Relaxed surfaces of In3AlN4 (Cm)

Miller indices refer to the conventional cell with roughly a = 12.7 Å, b = 3.5 Å, c = 6.0 Å, beta = 117.9°. A slab's termination, or an adsorbate's site, needn't be the most stable one. Unless it was free, the lattice is the bulk crystal's, which may come from another functional.

A (010) slab with H added as an adsorbate (Al5HIn15N20, net moment 0.7 μB), relaxed in r2SCAN with the first 24 atoms held:
41
Lattice="5.9522 0 0 0.066 11.1359 0 0 0 21.1835" pbc="T T F"
N 3.877 4.849 5.699
N 4.074 10.119 5.904
In 5.798 0.01 6.015
In 5.821 5.543 5.996
N 5.904 7.592 5.954
In 4.067 2.839 6.086
N 0.04 2.056 6.16
Al 4.323 8.384 6.328
In 2.993 5.509 7.541
N 2.8 2.031 7.614
Al 1.001 2.688 7.647
N 1.02 4.622 7.571
In 1.127 8.242 7.598
N 1.074 10.355 7.597
In 3.069 11.003 7.563
N 3.234 7.693 7.704
N 0.172 2.174 9.342
In 3.97 2.671 9.342
N 3.946 4.805 9.342
In 5.983 5.433 9.342
N 5.916 7.607 9.342
Al 4.114 8.277 9.342
N 4.075 10.21 9.342
In 0.097 11.106 9.342
Al 0.999 2.701 11.032
N 3.217 7.698 10.978
N 2.796 2.034 11.077
N 1.005 4.625 11.121
In 2.975 5.533 11.084
In 1.101 8.228 11.093
N 1.076 10.346 11.084
In 3.067 10.989 11.11
Al 4.311 8.384 12.351
N 0.062 2.038 12.538
In 4.085 2.746 12.59
N 5.867 7.568 12.717
In 5.878 11.11 12.671
N 4.062 10.122 12.785
N 3.973 4.82 12.894
In 0.12 5.509 12.942
H 3.444 5.105 13.717

A (010) slab with H added as an adsorbate (Al5HIn15N20), relaxed in r2SCAN with the first 24 atoms held:
41
Lattice="5.9522 0 0 0.066 11.1359 0 0 0 21.1835" pbc="T T F"
N 3.877 4.849 5.699
N 4.074 10.119 5.904
In 5.798 0.01 6.015
In 5.821 5.543 5.996
N 5.904 7.592 5.954
In 4.067 2.839 6.086
N 0.04 2.056 6.16
Al 4.323 8.384 6.328
In 2.993 5.509 7.541
N 2.8 2.031 7.614
Al 1.001 2.688 7.647
N 1.02 4.622 7.571
In 1.127 8.242 7.598
N 1.074 10.355 7.597
In 3.069 11.003 7.563
N 3.234 7.693 7.704
N 0.172 2.174 9.342
In 3.97 2.671 9.342
N 3.946 4.805 9.342
In 5.983 5.433 9.342
N 5.916 7.607 9.342
Al 4.114 8.277 9.342
N 4.075 10.21 9.342
In 0.097 11.106 9.342
Al 0.991 2.706 11.019
N 3.252 7.683 10.981
In 1.151 8.242 11.013
N 2.786 2.038 11.077
N 1.033 4.642 11.098
N 1.072 10.344 11.113
In 3.068 11.019 11.117
In 3.028 5.485 11.156
Al 4.28 8.41 12.333
N 5.964 2.114 12.521
In 4.004 2.851 12.641
In 5.798 0.07 12.666
N 5.882 7.546 12.72
N 4.09 10.124 12.797
In 5.963 5.325 12.876
N 3.902 4.884 13.016
H 0.354 7.939 13.56

A (010) slab with H added as an adsorbate (Al5HIn15N20, net moment 1 μB), relaxed in HSE06+D4 with the first 24 atoms held:
41
Lattice="5.9522 0 0 0.066 11.1359 0 0 0 21.1835" pbc="T T F"
N 3.877 4.849 5.699
N 4.074 10.119 5.904
In 5.798 0.01 6.015
In 5.821 5.543 5.996
N 5.904 7.592 5.954
In 4.067 2.839 6.086
N 0.04 2.056 6.16
Al 4.323 8.384 6.328
In 2.993 5.509 7.541
N 2.8 2.031 7.614
Al 1.001 2.688 7.647
N 1.02 4.622 7.571
In 1.127 8.242 7.598
N 1.074 10.355 7.597
In 3.069 11.003 7.563
N 3.234 7.693 7.704
N 0.172 2.174 9.342
In 3.97 2.671 9.342
N 3.946 4.805 9.342
In 5.983 5.433 9.342
N 5.916 7.607 9.342
Al 4.114 8.277 9.342
N 4.075 10.21 9.342
In 0.097 11.106 9.342
Al 1.013 2.712 11.012
N 3.2 7.696 10.953
N 2.809 2.032 11.059
N 1.014 4.635 11.091
In 2.971 5.544 11.06
In 1.102 8.234 11.07
N 1.083 10.345 11.054
In 3.058 10.994 11.085
Al 4.316 8.389 12.299
N 0.061 2.025 12.489
In 4.117 2.777 12.526
In 5.866 11.115 12.606
N 5.863 7.573 12.661
N 4.07 10.127 12.729
N 3.99 4.829 12.834
In 0.144 5.524 12.943
H 3.448 5.084 13.656

A (010) slab with H added as an adsorbate (Al5HIn15N20), relaxed in HSE06+D4 with the first 24 atoms held:
41
Lattice="5.9522 0 0 0.066 11.1359 0 0 0 21.1835" pbc="T T F"
N 3.877 4.849 5.699
N 4.074 10.119 5.904
In 5.798 0.01 6.015
In 5.821 5.543 5.996
N 5.904 7.592 5.954
In 4.067 2.839 6.086
N 0.04 2.056 6.16
Al 4.323 8.384 6.328
In 2.993 5.509 7.541
N 2.8 2.031 7.614
Al 1.001 2.688 7.647
N 1.02 4.622 7.571
In 1.127 8.242 7.598
N 1.074 10.355 7.597
In 3.069 11.003 7.563
N 3.234 7.693 7.704
N 0.172 2.174 9.342
In 3.97 2.671 9.342
N 3.946 4.805 9.342
In 5.983 5.433 9.342
N 5.916 7.607 9.342
Al 4.114 8.277 9.342
N 4.075 10.21 9.342
In 0.097 11.106 9.342
Al 1.001 2.711 11
N 3.237 7.682 10.96
In 1.154 8.254 10.984
N 2.795 2.034 11.059
N 1.041 4.65 11.076
In 3.023 5.492 11.13
N 1.083 10.344 11.086
In 3.064 11.025 11.088
Al 4.283 8.423 12.281
N 0.015 2.105 12.488
In 5.793 0.077 12.6
In 4.029 2.862 12.584
N 5.882 7.558 12.67
N 4.103 10.132 12.743
In 5.959 5.351 12.823
N 3.925 4.879 12.953
H 0.339 7.947 13.516
